Relaxed structures: amorphous Si0.8Ti0.2O1.45N0.36 on GaN

The learned potential PET-MAD made the insulator by melting and quenching. DFT then relaxed each cell, the stacks only partly.

A periodic stack with two interfaces, and hydrogen caps where the channel is cut (Ga120H18N138O72Si36Ti9), relaxed in r2SCAN:
393
Lattice="9.5674 5.5237 0 -9.5674 5.5237 0 0 0 47.6879" pbc="T T T"
Ga -1.487 8.192 0.046
Ga -4.668 8.324 0
Ga 0.03 5.489 0.173
Ga 1.641 8.257 0.208
Ga 4.804 8.256 0.278
N 3.23 1.899 0.515
N -1.563 4.484 0.513
N -3.14 1.875 0.628
N -4.85 4.61 0.563
N 1.659 4.615 0.574
N 4.808 4.624 0.585
N -3.141 7.297 0.648
N 3.253 7.275 0.64
N -1.597 10.018 0.66
N 1.538 10.12 0.689
N 0.124 1.825 0.766
N 0.062 7.291 0.784
Ga 3.189 1.864 2.527
Ga 4.78 4.614 2.52
Ga -3.163 1.83 2.589
Ga 0.016 1.842 2.631
Ga -7.991 4.618 2.606
Ga -4.799 4.622 2.591
Ga -1.593 4.572 2.551
Ga 1.623 4.599 2.552
Ga 3.193 7.329 2.608
Ga -3.185 7.367 2.587
Ga -1.6 10.116 2.58
Ga -0.002 7.361 2.676
N 0 0 3.237
N -4.784 2.762 3.237
N -1.595 2.762 3.237
N 1.595 2.762 3.237
N 4.784 2.762 3.237
N -6.378 5.524 3.237
N -3.189 5.524 3.237
N 0 5.524 3.237
N 3.189 5.524 3.237
N 6.378 5.524 3.237
N -1.595 8.286 3.237
N 1.595 8.286 3.237
Ga 0 0 5.194
Ga -4.784 2.762 5.194
Ga -1.595 2.762 5.194
Ga 1.595 2.762 5.194
Ga 4.784 2.762 5.194
Ga -6.378 5.524 5.194
Ga -3.189 5.524 5.194
Ga 0 5.524 5.194
Ga 3.189 5.524 5.194
Ga 6.378 5.524 5.194
Ga -1.595 8.286 5.194
Ga 1.595 8.286 5.194
N -3.189 1.841 5.835
N 0 1.841 5.835
N 3.189 1.841 5.835
N -7.973 4.603 5.835
N -4.784 4.603 5.835
N -1.595 4.603 5.835
N 1.595 4.603 5.835
N 4.784 4.603 5.835
N 7.973 4.603 5.835
N -3.189 7.365 5.835
N 0 7.365 5.835
N 3.189 7.365 5.835
Ga -3.189 1.841 7.792
Ga 0 1.841 7.792
Ga 3.189 1.841 7.792
Ga -7.973 4.603 7.792
Ga -4.784 4.603 7.792
Ga -1.595 4.603 7.792
Ga 1.595 4.603 7.792
Ga 4.784 4.603 7.792
Ga 7.973 4.603 7.792
Ga -3.189 7.365 7.792
Ga 0 7.365 7.792
Ga 3.189 7.365 7.792
N 0 0 8.432
N -4.784 2.762 8.432
N -1.595 2.762 8.432
N 1.595 2.762 8.432
N 4.784 2.762 8.432
N -6.378 5.524 8.432
N -3.189 5.524 8.432
N 0 5.524 8.432
N 3.189 5.524 8.432
N 6.378 5.524 8.432
N -1.595 8.286 8.432
N 1.595 8.286 8.432
Ga 0 0 10.389
Ga -4.784 2.762 10.389
Ga -1.595 2.762 10.389
Ga 1.595 2.762 10.389
Ga 4.784 2.762 10.389
Ga -6.378 5.524 10.389
Ga -3.189 5.524 10.389
Ga 0 5.524 10.389
Ga 3.189 5.524 10.389
Ga 6.378 5.524 10.389
Ga -1.595 8.286 10.389
Ga 1.595 8.286 10.389
N -3.189 1.841 11.029
N 0 1.841 11.029
N 3.189 1.841 11.029
N -7.973 4.603 11.029
N -4.784 4.603 11.029
N -1.595 4.603 11.029
N 1.595 4.603 11.029
N 4.784 4.603 11.029
N 7.973 4.603 11.029
N -3.189 7.365 11.029
N 0 7.365 11.029
N 3.189 7.365 11.029
H -3.189 1.841 12.049
H 0 1.841 12.049
H 3.189 1.841 12.049
H -7.973 4.603 12.049
H -1.595 4.603 12.049
H 4.784 4.603 12.049
H -3.189 7.365 12.049
H 0 7.365 12.049
H 3.189 7.365 12.049
H -3.189 1.841 16.009
H 0 1.841 16.009
H 3.189 1.841 16.009
H -7.973 4.603 16.009
H -1.595 4.603 16.009
H 4.784 4.603 16.009
H -3.189 7.365 16.009
H 0 7.365 16.009
H 3.189 7.365 16.009
N -3.189 1.841 17.029
N 0 1.841 17.029
N 3.189 1.841 17.029
N -7.973 4.603 17.029
N -4.784 4.603 17.029
N -1.595 4.603 17.029
N 1.595 4.603 17.029
N 4.784 4.603 17.029
N 7.973 4.603 17.029
N -3.189 7.365 17.029
N 0 7.365 17.029
N 3.189 7.365 17.029
Ga 0 0 17.669
Ga -4.784 2.762 17.669
Ga -1.595 2.762 17.669
Ga 1.595 2.762 17.669
Ga 4.784 2.762 17.669
Ga -6.378 5.524 17.669
Ga -3.189 5.524 17.669
Ga 0 5.524 17.669
Ga 3.189 5.524 17.669
Ga 6.378 5.524 17.669
Ga -1.595 8.286 17.669
Ga 1.595 8.286 17.669
N 0 0 19.626
N -4.784 2.762 19.626
N -1.595 2.762 19.626
N 1.595 2.762 19.626
N 4.784 2.762 19.626
N -6.378 5.524 19.626
N -3.189 5.524 19.626
N 0 5.524 19.626
N 3.189 5.524 19.626
N 6.378 5.524 19.626
N -1.595 8.286 19.626
N 1.595 8.286 19.626
Ga -3.189 1.841 20.266
Ga 0 1.841 20.266
Ga 3.189 1.841 20.266
Ga -7.973 4.603 20.266
Ga -4.784 4.603 20.266
Ga -1.595 4.603 20.266
Ga 1.595 4.603 20.266
Ga 4.784 4.603 20.266
Ga 7.973 4.603 20.266
Ga -3.189 7.365 20.266
Ga 0 7.365 20.266
Ga 3.189 7.365 20.266
N -3.189 1.841 22.223
N 0 1.841 22.223
N 3.189 1.841 22.223
N -7.973 4.603 22.223
N -4.784 4.603 22.223
N -1.595 4.603 22.223
N 1.595 4.603 22.223
N 4.784 4.603 22.223
N 7.973 4.603 22.223
N -3.189 7.365 22.223
N 0 7.365 22.223
N 3.189 7.365 22.223
Ga 0 0 22.863
Ga -4.784 2.762 22.863
Ga -1.595 2.762 22.863
Ga 1.595 2.762 22.863
Ga 4.784 2.762 22.863
Ga -6.378 5.524 22.863
Ga -3.189 5.524 22.863
Ga 0 5.524 22.863
Ga 3.189 5.524 22.863
Ga 6.378 5.524 22.863
Ga -1.595 8.286 22.863
Ga 1.595 8.286 22.863
N 0 0 24.82
N -4.784 2.762 24.82
N -1.595 2.762 24.82
N 1.595 2.762 24.82
N 4.784 2.762 24.82
N -6.378 5.524 24.82
N -3.189 5.524 24.82
N 0 5.524 24.82
N 3.189 5.524 24.82
N 6.378 5.524 24.82
N -1.595 8.286 24.82
N 1.595 8.286 24.82
Ga 3.181 1.851 25.421
Ga -4.78 4.611 25.437
Ga 4.76 4.605 25.442
Ga 7.985 4.614 25.413
Ga 6.386 7.355 25.437
Ga 1.585 10.122 25.421
Ga -0.008 1.838 25.469
Ga -1.599 4.622 25.53
Ga -3.205 7.354 25.481
Ga 0.012 7.357 25.5
Ga 3.196 7.37 25.465
Ga 1.589 4.628 25.559
N 3.146 1.872 27.32
N -1.558 10.14 27.344
N 1.554 10.12 27.329
N -0.048 1.849 27.421
N -4.817 4.637 27.364
N 4.698 4.623 27.358
N 6.406 7.293 27.386
N 3.226 7.43 27.399
N -1.648 4.656 27.543
N -3.218 7.364 27.492
N -0.005 7.387 27.53
N 1.554 4.7 27.64
Ga 6.355 5.441 27.934
Ga -6.451 5.534 27.852
Ga -1.629 8.332 27.871
Ga -4.706 2.799 27.985
Ga -1.629 2.784 28.035
Ga 1.587 2.772 28.036
Ga 4.726 2.823 28.035
Ga -9.552 5.516 28.072
Ga 1.634 8.341 28.073
Ga -3.321 5.493 28.249
Ga 3.242 5.636 28.18
Ga -0.118 5.6 28.392
O -3.539 3.422 29.386
O 6.378 4.597 29.539
O -6.479 5.583 29.694
O 1.359 2.304 29.777
O 4.25 2.609 29.776
O 0.259 10.617 29.84
O 3.778 6.246 29.89
O 2.023 8.366 29.865
O -3.877 5.995 30.122
O -1.214 2.81 30.212
N -0.67 5.815 30.279
Si -5.401 6.647 30.348
Si -2.808 2.937 30.732
Si 0.337 2.637 30.957
Ti 2.941 7.429 31.036
Ti -8.151 5.552 31.126
Ti 6.008 5.277 31.152
O 6.235 7.077 31.245
Ti -2.156 6.062 31.468
O 0.764 3.977 31.701
Si 0.32 5.539 31.748
O -6.293 6.683 31.735
O -2.482 7.808 31.728
O 0.406 1.352 31.91
O -5.493 3.176 31.908
O -3.015 4.067 31.902
O 1.649 6.445 31.875
O 7.491 4.821 32.038
O 4.712 4.635 32.247
O 1.578 10.004 32.603
Si -2.074 8.949 32.849
Si -4.434 3.952 32.85
N -0.938 5.715 32.905
O -4.67 5.547 33.186
Si -5.886 6.657 33.331
O -0.674 8.644 33.528
Si 4.775 3.976 33.733
O 3.907 2.624 33.755
N -3.233 8.97 34.072
O -4.064 3.179 34.202
Si -7.717 4.724 34.248
O -7.097 6.216 34.256
O -6.47 3.79 34.714
Si -0.98 5.9 34.663
O 4.207 4.985 34.8
O -2.493 6.513 34.959
Si -0.27 8.631 35.141
N 0.286 7.016 35.174
N 0.563 10.104 35.335
Si -5.152 3.191 35.445
Si -2.929 8.017 35.473
N -0.473 4.74 35.835
O 4.029 7.254 35.901
O -1.59 8.663 36.108
N -0.311 1.812 36.167
Si 3.784 5.698 36.181
O 2.224 5.383 36.341
Si 0.712 5.895 36.417
O -4.201 8.107 36.436
Si 0.265 0.336 36.609
O -4.484 4.003 36.672
Si -0.601 3.274 36.866
O -7.769 5.862 37.251
N 4.649 5.126 37.523
O -0.749 10.611 37.677
Si 4.81 3.398 37.778
O 0.589 6.713 37.813
N -1.995 3.419 37.94
O 0.574 3.835 37.949
Si -3.731 3.447 38.036
N 3.237 2.741 38.074
Si -6.983 6.669 38.405
O 4.98 7.647 38.403
Si 1.79 3.331 38.884
Si 5.113 6.112 38.891
N -3.585 8.865 38.991
Ti 7.861 4.603 39.097
O -5.924 5.664 39.055
Si -0.152 6.873 39.214
O 6.668 5.952 39.325
O 1.458 1.808 39.421
Si -1.925 4.295 39.441
O -1.281 5.775 39.364
O -0.767 8.372 39.406
N -3.644 4.431 39.456
O 1.969 4.466 40.017
Si -4.803 5.412 40.208
O 4.146 5.91 40.201
O 0.94 7.076 40.415
O -0.381 10.55 40.424
Si -4.07 8.392 40.526
O -4.141 6.787 40.744
O -1.242 3.598 40.767
Ti 0.401 9.044 40.889
Si 3.232 4.821 41.004
O 4.078 3.446 41.114
O -5.588 4.734 41.428
O -2.932 9.083 41.478
O 2.019 8.62 41.938
O -0.483 5.696 42.16
Si -1.119 4.235 42.273
Ti 1.093 6.631 42.33
O -0.579 8.602 42.338
N 2.543 5.399 42.517
Si -6.22 3.833 42.607
O -2.673 4.16 42.829
Si -2.131 8.738 42.816
Si -3.52 2.886 43.338
N 4.456 8.327 43.322
O -0.26 3.496 43.414
O -2.628 7.279 43.39
O -6.865 4.894 43.678
O 4.56 4.345 43.821
O -2.525 1.768 43.898
O 0.803 7.134 44.023
N 0.477 1.092 44.129
O 2.261 3.201 44.094
N 7.234 4.333 44.095
Si 2.988 4.666 44.066
Si 0.748 2.745 44.425
Si -8.022 5.401 44.648
Ti 8.234 6.011 44.571
Si 5.732 4.388 44.897
O 0.357 9.765 44.865
Ti -2.705 7.148 45.169
Si 0.439 8.141 45.214
O 2.806 5.293 45.569
O -3.237 5.583 45.843
O -3.991 8.477 45.837
O 5.612 5.613 45.914
N -1.059 7.66 45.936
O 0.492 3.155 46.02
O -7.351 5.886 46.043
O 1.742 8.063 46.136
N -1.344 0.853 46.394
Ga 3.244 5.487 47.38
Ga -1.407 2.528 47.511
Ga 6.519 5.582 47.529
Ga 1.546 2.782 47.572
Ga -6.508 5.554 47.634
Ga -0.07 0.041 47.682
Ga -3.179 5.454 47.669

A periodic stack with two interfaces, and hydrogen caps where the channel is cut (Ga120H18N138O72Si36Ti9), relaxed in r2SCAN:
393
Lattice="9.5674 5.5237 0 -9.5674 5.5237 0 0 0 47.6308" pbc="T T T"
Ga 1.632 2.759 -0.004
Ga -3.181 5.443 0.035
Ga -0.046 5.559 0
Ga 1.592 8.222 0.033
Ga -4.809 2.78 0.053
Ga 3.186 5.536 0.066
Ga 6.34 5.528 0.067
Ga -1.559 8.3 0.062
N -3.184 7.339 0.544
N 0.028 1.838 0.609
N 1.567 4.633 0.572
N 4.768 4.56 0.604
N -6.324 7.392 0.646
N 6.365 7.371 0.636
N 1.6 10.113 0.56
N -4.799 4.609 0.675
N -1.544 4.566 0.677
N 7.94 4.626 0.663
N -0.008 7.342 0.729
N 3.191 7.338 0.732
Ga -3.19 1.847 2.593
Ga 0.004 1.842 2.567
Ga -7.969 4.604 2.557
Ga -4.791 4.606 2.603
Ga -1.582 4.596 2.607
Ga 1.584 4.609 2.575
Ga 4.781 4.587 2.585
Ga 7.972 4.609 2.605
Ga -6.364 7.37 2.575
Ga -3.198 7.364 2.552
Ga 0.002 7.358 2.632
Ga 3.188 7.364 2.633
N 0 0 3.237
N -4.784 2.762 3.237
N -1.595 2.762 3.237
N 1.595 2.762 3.237
N 4.784 2.762 3.237
N -6.378 5.524 3.237
N -3.189 5.524 3.237
N 0 5.524 3.237
N 3.189 5.524 3.237
N 6.378 5.524 3.237
N -1.595 8.286 3.237
N 1.595 8.286 3.237
Ga 0 0 5.194
Ga -4.784 2.762 5.194
Ga -1.595 2.762 5.194
Ga 1.595 2.762 5.194
Ga 4.784 2.762 5.194
Ga -6.378 5.524 5.194
Ga -3.189 5.524 5.194
Ga 0 5.524 5.194
Ga 3.189 5.524 5.194
Ga 6.378 5.524 5.194
Ga -1.595 8.286 5.194
Ga 1.595 8.286 5.194
N -3.189 1.841 5.835
N 0 1.841 5.835
N 3.189 1.841 5.835
N -7.973 4.603 5.835
N -4.784 4.603 5.835
N -1.595 4.603 5.835
N 1.595 4.603 5.835
N 4.784 4.603 5.835
N 7.973 4.603 5.835
N -3.189 7.365 5.835
N 0 7.365 5.835
N 3.189 7.365 5.835
Ga -3.189 1.841 7.792
Ga 0 1.841 7.792
Ga 3.189 1.841 7.792
Ga -7.973 4.603 7.792
Ga -4.784 4.603 7.792
Ga -1.595 4.603 7.792
Ga 1.595 4.603 7.792
Ga 4.784 4.603 7.792
Ga 7.973 4.603 7.792
Ga -3.189 7.365 7.792
Ga 0 7.365 7.792
Ga 3.189 7.365 7.792
N 0 0 8.432
N -4.784 2.762 8.432
N -1.595 2.762 8.432
N 1.595 2.762 8.432
N 4.784 2.762 8.432
N -6.378 5.524 8.432
N -3.189 5.524 8.432
N 0 5.524 8.432
N 3.189 5.524 8.432
N 6.378 5.524 8.432
N -1.595 8.286 8.432
N 1.595 8.286 8.432
Ga 0 0 10.389
Ga -4.784 2.762 10.389
Ga -1.595 2.762 10.389
Ga 1.595 2.762 10.389
Ga 4.784 2.762 10.389
Ga -6.378 5.524 10.389
Ga -3.189 5.524 10.389
Ga 0 5.524 10.389
Ga 3.189 5.524 10.389
Ga 6.378 5.524 10.389
Ga -1.595 8.286 10.389
Ga 1.595 8.286 10.389
N -3.189 1.841 11.029
N 0 1.841 11.029
N 3.189 1.841 11.029
N -7.973 4.603 11.029
N -4.784 4.603 11.029
N -1.595 4.603 11.029
N 1.595 4.603 11.029
N 4.784 4.603 11.029
N 7.973 4.603 11.029
N -3.189 7.365 11.029
N 0 7.365 11.029
N 3.189 7.365 11.029
H -3.189 1.841 12.049
H 0 1.841 12.049
H 3.189 1.841 12.049
H -7.973 4.603 12.049
H -1.595 4.603 12.049
H 4.784 4.603 12.049
H -3.189 7.365 12.049
H 0 7.365 12.049
H 3.189 7.365 12.049
H -3.189 1.841 16.009
H 0 1.841 16.009
H 3.189 1.841 16.009
H -7.973 4.603 16.009
H -1.595 4.603 16.009
H 4.784 4.603 16.009
H -3.189 7.365 16.009
H 0 7.365 16.009
H 3.189 7.365 16.009
N -3.189 1.841 17.029
N 0 1.841 17.029
N 3.189 1.841 17.029
N -7.973 4.603 17.029
N -4.784 4.603 17.029
N -1.595 4.603 17.029
N 1.595 4.603 17.029
N 4.784 4.603 17.029
N 7.973 4.603 17.029
N -3.189 7.365 17.029
N 0 7.365 17.029
N 3.189 7.365 17.029
Ga 0 0 17.669
Ga -4.784 2.762 17.669
Ga -1.595 2.762 17.669
Ga 1.595 2.762 17.669
Ga 4.784 2.762 17.669
Ga -6.378 5.524 17.669
Ga -3.189 5.524 17.669
Ga 0 5.524 17.669
Ga 3.189 5.524 17.669
Ga 6.378 5.524 17.669
Ga -1.595 8.286 17.669
Ga 1.595 8.286 17.669
N 0 0 19.626
N -4.784 2.762 19.626
N -1.595 2.762 19.626
N 1.595 2.762 19.626
N 4.784 2.762 19.626
N -6.378 5.524 19.626
N -3.189 5.524 19.626
N 0 5.524 19.626
N 3.189 5.524 19.626
N 6.378 5.524 19.626
N -1.595 8.286 19.626
N 1.595 8.286 19.626
Ga -3.189 1.841 20.266
Ga 0 1.841 20.266
Ga 3.189 1.841 20.266
Ga -7.973 4.603 20.266
Ga -4.784 4.603 20.266
Ga -1.595 4.603 20.266
Ga 1.595 4.603 20.266
Ga 4.784 4.603 20.266
Ga 7.973 4.603 20.266
Ga -3.189 7.365 20.266
Ga 0 7.365 20.266
Ga 3.189 7.365 20.266
N -3.189 1.841 22.223
N 0 1.841 22.223
N 3.189 1.841 22.223
N -7.973 4.603 22.223
N -4.784 4.603 22.223
N -1.595 4.603 22.223
N 1.595 4.603 22.223
N 4.784 4.603 22.223
N 7.973 4.603 22.223
N -3.189 7.365 22.223
N 0 7.365 22.223
N 3.189 7.365 22.223
Ga 0 0 22.863
Ga -4.784 2.762 22.863
Ga -1.595 2.762 22.863
Ga 1.595 2.762 22.863
Ga 4.784 2.762 22.863
Ga -6.378 5.524 22.863
Ga -3.189 5.524 22.863
Ga 0 5.524 22.863
Ga 3.189 5.524 22.863
Ga 6.378 5.524 22.863
Ga -1.595 8.286 22.863
Ga 1.595 8.286 22.863
N 0 0 24.82
N -4.784 2.762 24.82
N -1.595 2.762 24.82
N 1.595 2.762 24.82
N 4.784 2.762 24.82
N -6.378 5.524 24.82
N -3.189 5.524 24.82
N 0 5.524 24.82
N 3.189 5.524 24.82
N 6.378 5.524 24.82
N -1.595 8.286 24.82
N 1.595 8.286 24.82
Ga 3.177 1.834 25.429
Ga -7.966 4.604 25.43
Ga -1.595 4.594 25.441
Ga 1.605 4.61 25.447
Ga -3.175 7.359 25.419
Ga -0.017 1.838 25.516
Ga -4.791 4.593 25.511
Ga 4.785 4.64 25.495
Ga 7.972 4.611 25.454
Ga 0.02 7.376 25.508
Ga 3.186 7.361 25.468
Ga 6.364 7.371 25.515
N -1.607 4.6 27.348
N -7.931 4.661 27.313
N 3.184 1.886 27.387
N 1.613 4.609 27.358
N 7.981 4.629 27.354
N 3.149 7.319 27.372
N -3.181 7.38 27.361
N -4.806 4.599 27.493
N 0.058 7.403 27.511
N 6.314 7.391 27.468
N -0.043 1.851 27.582
N 4.796 4.659 27.555
Ga 4.805 2.786 27.768
Ga 1.586 2.815 28.005
Ga -3.183 5.541 28.011
Ga -0.022 5.515 27.992
Ga -1.576 8.321 28.027
Ga -1.694 2.831 28.126
Ga -6.404 5.549 28.09
Ga 1.681 8.421 28.122
Ga 0.019 10.977 28.064
Ga 3.114 5.563 28.17
Ga 6.476 5.56 28.181
Ga 4.627 8.252 28.173
O 3.024 8.826 29.484
O 0.452 10.105 29.624
O 0.045 4.834 29.661
O -2.792 5.666 29.737
O -6.59 6.106 29.837
O -1.81 8.495 29.768
O -2.47 2.953 29.967
O 1.913 3.051 29.954
N 7.101 5.682 30.021
O 4.905 7.01 30.013
N 2.644 5.662 30.057
Si 1.365 4.63 30.533
Si 6.451 7.106 30.7
Si 2.215 1.619 30.802
Si -2.119 9.672 30.793
Si -2.813 4.557 30.894
Si 3.758 6.366 31.129
O 0.719 1.122 31.201
Ti -6.175 3.809 31.216
O -4.434 4.33 31.169
Si 0.501 10.532 31.199
O -3.415 9.073 31.558
O -0.887 10.001 31.826
O 1.828 9.974 31.928
O 3.183 1.94 32.012
N -1.797 4.583 32.109
O 1.033 4.611 32.09
O 4.422 5.271 32.114
N 3.578 7.689 32.193
O 6.229 7.382 32.288
Si 5.427 4.221 32.83
Si -0.422 4.597 32.952
Si 4.932 7.765 33.305
Si -6.028 7.543 33.596
O 4.556 3.243 33.745
O 6.627 4.757 33.775
O -0.223 3.321 33.932
O -2.324 7.764 33.942
O -4.712 3.708 33.975
O -0.41 5.876 33.984
O -5.372 6.176 34.093
O 0.066 0.808 34.448
O 2.216 2.373 34.388
O 4.984 6.781 34.594
Si 0.655 2.272 34.719
Si -1.756 6.435 34.667
Si -2.14 9.186 34.693
O -2.929 5.349 34.819
O -0.546 9.45 34.846
Si -4.503 5.055 34.857
Si -0.044 10.756 35.657
Si 4.685 6.661 36.195
O -1.422 6.98 36.157
O -2.794 9.227 36.171
O 0.604 2.508 36.332
O 3.188 6.011 36.255
O -4.971 5.014 36.424
O -8.198 5.32 36.477
O 4.723 8.098 36.927
N 8.514 5.632 36.975
O -0.705 4.705 37.088
O 5.727 5.815 37.071
Si 7.04 4.874 37.276
Si -0.68 6.299 37.375
O 0.856 6.801 37.409
Si 0.337 3.562 37.535
Si 2.2 5.895 37.526
Si -4.744 3.991 37.673
Ti 0.675 0.759 37.932
O 1.731 4.378 37.852
O -3.225 4.356 38.303
O 2.346 1.616 38.562
N -0.232 2.511 38.69
O 3.051 6.513 38.743
O 6.964 4.176 38.769
O -1.474 6.549 38.787
N -5.648 3.941 39.141
O 0.508 10.73 39.377
Ti -2.558 5.346 39.593
O -4.365 6.25 39.919
Ti 3.012 7.868 39.9
Si 2.533 2.124 40.051
O 1.325 8.368 40.221
Si -0.404 2.705 40.328
Si -2.608 9.431 40.353
N 3.747 3.246 40.606
O -1.154 4.283 40.593
Si -5.308 4.87 40.566
Si 0.49 9.706 40.597
O -3.28 8.075 40.919
N 1.107 2.197 41.046
N 6.142 5.217 41.142
N -6.346 6.249 41.135
Si -4.788 7.461 41.148
N -1.078 9.227 41.064
N -1.645 2 41.209
O -3.68 4.555 41.217
N 3.662 6.611 41.289
Ti 4.304 4.906 41.519
O -5.883 3.626 41.637
Si -7.895 6.382 42.05
Si 6.899 6.477 41.986
Ti -2.403 3.583 42.082
N 0.844 10.439 42.121
Si 4.199 7.777 42.411
N -3.684 2.158 42.709
O -4.729 7.488 42.917
Ti -0.796 9.475 42.879
O 7.901 5.866 43.219
O 4.481 4.9 43.447
O 1.958 1.414 43.54
O -1.696 4.372 43.618
O -0.037 7.911 43.631
O -2.563 9.095 43.578
O 3.239 7.566 43.702
Si -3.589 7.963 44.018
O -2.765 6.656 44.404
Ti 3.085 1.882 44.841
Si -2.011 5.317 44.866
Si 4.8 4.776 45
Ti 7.833 6.309 45.026
Si 0.018 7.505 45.179
Si 3.15 7.37 45.266
N 4.898 3.064 45.392
O -0.536 5.884 45.588
O 6.161 5.491 45.72
O 3.566 5.698 45.748
O -1.663 2.359 45.794
O 9.19 5.506 45.781
O -6.139 5.972 45.82
O 2.028 2.885 45.85
N 1.582 7.579 45.876
O 4.297 8.244 45.944
O -2.941 4.726 46.018
O -1.059 8.403 45.967
Ga -4.752 8.262 47.447
Ga -1.595 2.754 47.593
Ga -6.348 5.547 47.597
Ga -0.013 11.035 47.598
